Relaxed surfaces of CdZnS2 (P-4m2)

Miller indices refer to the conventional cell with roughly a = 4.0 Å, c = 5.7 Å. A slab's termination, or an adsorbate's site, needn't be the most stable one. Unless it was free, the lattice is the bulk crystal's, which may come from another functional.

A (112) slab (4 Cd, 8 S and 4 Zn atoms), relaxed in RPBE:
16
Lattice="5.7297 0 0 0 8.1609 0 0 0 20.7011" pbc="T T F"
S 4.486 1.985 7.064
S 4.226 6.323 7.253
Cd 5.48 4.201 7.692
Zn 5.467 0.03 7.813
Cd 2.966 2.111 9.113
Zn 2.956 6.213 9.234
S 1.51 8.147 9.323
S 1.556 4.262 9.467
S 4.421 6.142 11.234
S 4.375 2.257 11.378
Zn 0.091 4.19 11.467
Cd 0.101 0.132 11.588
Zn 2.602 2.212 12.888
Cd 2.615 6.203 13.01
S 1.361 4.08 13.448
S 1.621 0.258 13.637

A (112) slab with CO added as an adsorbate (1 C, 4 Cd, 1 O, 8 S and 4 Zn atoms), relaxed in RPBE with the first 8 atoms held:
18
Lattice="5.7297 0 0 0 8.1609 0 0 0 20.7011" pbc="T T F"
S 4.486 1.985 5.814
S 4.226 6.323 6.003
Cd 5.48 4.201 6.442
Zn 5.467 0.03 6.563
Cd 2.966 2.111 7.863
Zn 2.956 6.213 7.984
S 1.51 8.147 8.073
S 1.556 4.262 8.217
S 4.415 6.141 9.983
S 4.375 2.255 10.131
Zn 0.092 4.2 10.212
Cd 0.104 0.122 10.329
Zn 2.593 2.211 11.63
Cd 2.679 6.2 11.833
S 1.361 4.084 12.194
S 1.613 0.258 12.385
C 4.285 6.059 14.325
O 4.742 6.052 15.366

A (112) slab with CO added as an adsorbate (1 C, 4 Cd, 1 O, 8 S and 4 Zn atoms), relaxed in RPBE with the first 8 atoms held:
18
Lattice="5.7297 0 0 0 8.1609 0 0 0 20.7011" pbc="T T F"
S 4.486 1.985 5.814
S 4.226 6.323 6.003
Cd 5.48 4.201 6.442
Zn 5.467 0.03 6.563
Cd 2.966 2.111 7.863
Zn 2.956 6.213 7.984
S 1.51 8.147 8.073
S 1.556 4.262 8.217
S 4.422 6.142 9.983
S 4.363 2.256 10.124
Zn 0.092 4.173 10.207
Cd 0.104 0.147 10.318
Cd 2.6 6.207 11.735
Zn 2.705 2.223 11.789
S 1.352 4.087 12.196
S 1.597 0.248 12.388
C 4.006 2.309 13.913
O 4.33 2.247 15
